Relaxed structures: R-3c Ti2O3(01-12) on F-43m ZnSe(110)

3 cells of Ti2O3(01-12) on 4 of ZnSe(110), with [01-1-1] along [001]; the film is strained by +4.6% and +3.6% in the plane and −3.5% along its normal. The learned potential PET-MAD placed the film on the substrate, for up to three pairs of terminations. DFT then relaxed up to 6 Å on each side of the interface, with the rest of the substrate held and the rest of the film rigid, and the same atoms of each slab alone.

The interface (72 O, 40 Se, 48 Ti and 40 Zn atoms), relaxed in r2SCAN+rVV10:
200
Lattice="0 5.6447 0 -15.9657 0 0 0 0 48" pbc="T T F"
Se -11.977 4.357 7.438
Se -7.986 4.357 7.438
Se -3.995 4.357 7.438
Se -0.003 4.357 7.438
Zn -13.975 3.236 8.07
Zn -9.983 3.236 8.07
Zn -5.992 3.236 8.07
Zn -2 3.236 8.07
Zn -11.973 5.633 9.506
Zn -7.982 5.633 9.506
Zn -3.991 5.633 9.506
Zn 0.001 5.633 9.506
Se -13.971 1.408 9.608
Se -9.979 1.408 9.608
Se -5.988 1.408 9.608
Se -1.996 1.408 9.608
Zn -13.969 2.833 11.606
Zn -9.977 2.833 11.606
Zn -5.986 2.833 11.606
Zn -1.994 2.833 11.606
Se -11.974 4.252 11.562
Se -7.982 4.252 11.562
Se -3.991 4.252 11.562
Se 0 4.252 11.562
Zn -11.974 0 13.576
Zn -7.983 0 13.576
Zn -3.991 0 13.576
Zn 0 0 13.576
Se -13.97 1.411 13.576
Se -9.979 1.411 13.576
Se -5.987 1.411 13.576
Se -1.996 1.411 13.576
Zn -13.97 2.822 15.572
Zn -9.979 2.822 15.572
Zn -5.987 2.822 15.572
Zn -1.996 2.822 15.572
Se -11.974 4.234 15.572
Se -7.983 4.234 15.572
Se -3.991 4.234 15.572
Se 0 4.234 15.572
Zn -11.974 0 17.567
Zn -7.983 0 17.567
Zn -3.991 0 17.567
Zn 0 0 17.567
Se -13.97 1.411 17.567
Se -9.979 1.411 17.567
Se -5.987 1.411 17.567
Se -1.996 1.411 17.567
Zn -13.97 2.822 19.563
Zn -9.979 2.822 19.563
Zn -5.987 2.822 19.563
Zn -1.996 2.822 19.563
Se -11.974 4.234 19.563
Se -7.983 4.234 19.563
Se -3.991 4.234 19.563
Se 0 4.234 19.563
Zn -0.067 0.035 21.489
Zn -11.927 0.069 21.461
Se -13.994 1.367 21.462
Se -9.908 1.399 21.548
Se -5.982 1.444 21.646
Se -2.048 1.435 21.579
Zn -4.03 5.603 21.645
Zn -7.926 5.576 21.657
Se -11.97 4.108 23.291
Zn -14.023 2.842 23.373
Se -0.024 4.272 23.47
Zn -9.911 2.812 23.556
Zn -2.024 2.842 23.588
Zn -5.955 2.791 23.755
Se -7.965 4.216 23.75
Se -3.975 4.277 23.755
Zn -12.169 0.231 24.769
Zn -15.886 0.461 24.971
Se -13.898 1.631 25.417
Se -10.23 1.336 25.455
Zn -8.168 0.123 25.744
Zn -3.777 0.192 25.712
Se -6.03 1.279 25.695
Se -1.83 1.663 25.701
O -3.527 5.518 27.707
O -8.663 5.578 27.714
O -4.223 2.747 27.846
O -14.959 2.799 27.884
O -9.473 2.812 27.879
O -14.195 5.561 27.851
Ti -10.399 1.057 28.183
Ti -15.773 1.006 28.341
Ti -5.162 1.024 28.254
Ti -2.65 3.726 28.302
Ti -13.348 3.803 28.303
Ti -7.915 3.771 28.407
O -12.151 2.12 28.713
O -11.551 4.933 28.697
O -6.213 4.921 28.793
O -0.943 4.931 28.755
O -6.824 2.127 28.851
O -1.53 2.104 28.876
Ti -13.131 0.417 29.442
Ti -10.586 3.252 29.446
Ti -7.846 0.431 29.486
Ti -2.554 0.395 29.464
Ti -15.916 3.276 29.502
Ti -5.212 3.252 29.497
O -4.343 1.345 30.041
O -9.686 1.364 30.017
O -3.401 4.194 30.03
O -14.987 1.36 30.063
O -14.029 4.194 30.061
O -8.75 4.231 30.058
O -12.314 0.408 31.314
O -6.993 0.413 31.327
O -1.683 0.406 31.316
O -11.378 3.234 31.317
O -6.047 3.236 31.339
O -0.737 3.238 31.35
Ti -15.838 1.315 31.845
Ti -10.513 1.33 31.816
Ti -5.189 1.325 31.832
Ti -13.171 4.149 31.846
Ti -2.527 4.166 31.841
Ti -7.853 4.162 31.853
O -14.203 2.484 32.479
O -8.88 2.487 32.467
O -3.558 2.487 32.475
O -14.81 5.306 32.48
O -9.492 5.313 32.48
O -4.167 5.306 32.473
Ti -13.217 0.826 33.106
Ti -7.896 0.826 33.106
Ti -2.574 0.826 33.106
Ti -15.79 3.65 33.107
Ti -10.468 3.65 33.107
Ti -5.146 3.65 33.107
O -11.365 1.745 33.594
O -6.043 1.745 33.594
O -0.722 1.745 33.594
O -12.319 4.565 33.597
O -6.997 4.565 33.597
O -1.676 4.565 33.597
O -14.029 0.757 34.931
O -8.707 0.757 34.931
O -3.385 0.757 34.931
O -14.977 3.578 34.931
O -9.655 3.578 34.931
O -4.333 3.578 34.931
Ti -15.873 1.674 35.418
Ti -10.551 1.674 35.418
Ti -5.229 1.674 35.418
Ti -13.128 4.495 35.423
Ti -7.806 4.495 35.423
Ti -2.485 4.495 35.423
O -11.523 0.022 36.052
O -6.201 0.022 36.052
O -0.879 0.022 36.052
O -12.161 2.839 36.058
O -6.839 2.839 36.058
O -1.517 2.839 36.058
Ti -13.14 1.179 36.653
Ti -7.819 1.179 36.653
Ti -2.497 1.179 36.653
Ti -15.867 4.001 36.652
Ti -10.546 4.001 36.652
Ti -5.224 4.001 36.652
O -14.983 2.111 37.2
O -9.662 2.111 37.2
O -4.34 2.111 37.2
O -14.023 4.937 37.2
O -8.701 4.937 37.2
O -3.379 4.937 37.2
O -12.303 1.153 38.459
O -6.981 1.153 38.459
O -1.66 1.153 38.459
O -11.382 3.975 38.456
O -6.06 3.975 38.456
O -0.738 3.975 38.456
Ti -15.774 2.048 39.072
Ti -10.452 2.048 39.072
Ti -5.13 2.048 39.072
Ti -13.229 4.869 39.07
Ti -7.907 4.869 39.07
Ti -2.585 4.869 39.07
O -14.788 0.397 39.803
O -9.466 0.397 39.803
O -4.144 0.397 39.803
O -14.217 3.217 39.795
O -8.895 3.217 39.795
O -3.573 3.217 39.795
Ti -13.035 1.55 40.164
Ti -7.713 1.55 40.164
Ti -2.391 1.55 40.164
Ti -10.649 4.374 40.161
Ti -5.327 4.374 40.161
Ti -0.005 4.374 40.161
O -11.468 2.626 40.661
O -6.146 2.626 40.661
O -0.824 2.626 40.661
O -12.216 5.449 40.66
O -6.894 5.449 40.66
O -1.572 5.449 40.66

The strained slab of R-3c Ti2O3(01-12) alone (72 O and 48 Ti atoms), relaxed in r2SCAN+rVV10:
120
Lattice="0 5.6447 0 -15.9657 0 0 0 0 25.92" pbc="T T F"
O -14.855 2.687 6.505
O -9.533 2.688 6.505
O -4.211 2.688 6.505
O -14.108 5.51 6.505
O -8.786 5.511 6.505
O -3.464 5.51 6.505
Ti -15.664 0.928 7.019
Ti -10.342 0.928 7.02
Ti -5.02 0.928 7.02
Ti -13.3 3.75 7.021
Ti -7.978 3.75 7.021
Ti -2.656 3.75 7.02
O -12.115 2.059 7.431
O -6.793 2.06 7.431
O -1.471 2.059 7.431
O -11.527 4.882 7.431
O -6.205 4.883 7.431
O -0.883 4.882 7.431
Ti -13.113 0.381 8.159
Ti -7.792 0.381 8.159
Ti -2.469 0.381 8.159
Ti -15.85 3.202 8.16
Ti -10.529 3.202 8.16
Ti -5.207 3.203 8.16
O -14.937 1.335 8.751
O -9.615 1.335 8.751
O -4.292 1.335 8.751
O -14.026 4.156 8.751
O -8.704 4.157 8.752
O -3.382 4.157 8.752
O -12.29 0.37 10.019
O -6.968 0.371 10.019
O -1.646 0.371 10.019
O -11.351 3.193 10.019
O -6.029 3.194 10.019
O -0.708 3.193 10.019
Ti -15.817 1.297 10.541
Ti -10.495 1.297 10.542
Ti -5.173 1.297 10.541
Ti -13.147 4.118 10.543
Ti -7.825 4.119 10.543
Ti -2.503 4.118 10.543
O -14.177 2.451 11.176
O -8.855 2.451 11.176
O -3.533 2.451 11.176
O -14.787 5.273 11.176
O -9.466 5.274 11.176
O -4.143 5.273 11.176
Ti -13.196 0.791 11.804
Ti -7.874 0.791 11.804
Ti -2.552 0.791 11.804
Ti -15.769 3.615 11.805
Ti -10.447 3.615 11.805
Ti -5.125 3.615 11.805
O -11.344 1.709 12.292
O -6.022 1.709 12.292
O -0.7 1.709 12.292
O -12.298 4.53 12.295
O -6.976 4.53 12.295
O -1.654 4.53 12.295
O -14.008 0.722 13.629
O -8.686 0.722 13.629
O -3.364 0.722 13.629
O -14.956 3.543 13.629
O -9.634 3.543 13.629
O -4.312 3.543 13.629
Ti -15.851 1.639 14.115
Ti -10.53 1.639 14.115
Ti -5.208 1.639 14.115
Ti -13.107 4.46 14.121
Ti -7.785 4.46 14.121
Ti -2.463 4.46 14.121
O -11.501 5.632 14.75
O -6.179 5.632 14.75
O -0.857 5.632 14.75
O -12.139 2.804 14.755
O -6.817 2.804 14.755
O -1.495 2.804 14.755
Ti -15.846 3.966 15.349
Ti -10.524 3.966 15.349
Ti -5.202 3.966 15.349
Ti -13.119 1.144 15.351
Ti -7.797 1.144 15.351
Ti -2.475 1.144 15.351
O -14.962 2.076 15.898
O -9.64 2.076 15.898
O -4.318 2.076 15.898
O -14.001 4.902 15.898
O -8.679 4.902 15.898
O -3.357 4.902 15.898
O -12.282 1.117 17.156
O -6.96 1.117 17.156
O -1.638 1.117 17.156
O -11.36 3.94 17.154
O -6.038 3.94 17.154
O -0.716 3.94 17.154
Ti -15.752 2.013 17.77
Ti -10.43 2.013 17.77
Ti -5.108 2.013 17.77
Ti -13.207 4.834 17.767
Ti -7.885 4.834 17.767
Ti -2.564 4.834 17.767
O -14.766 0.362 18.501
O -9.444 0.362 18.501
O -4.123 0.362 18.501
O -14.195 3.182 18.493
O -8.873 3.182 18.493
O -3.552 3.182 18.493
Ti -13.013 1.515 18.862
Ti -7.691 1.515 18.862
Ti -2.37 1.515 18.862
Ti -15.949 4.339 18.859
Ti -10.627 4.339 18.859
Ti -5.306 4.339 18.859
O -11.446 2.591 19.358
O -6.124 2.591 19.358
O -0.802 2.591 19.358
O -12.194 5.414 19.358
O -6.873 5.414 19.358
O -1.551 5.414 19.358
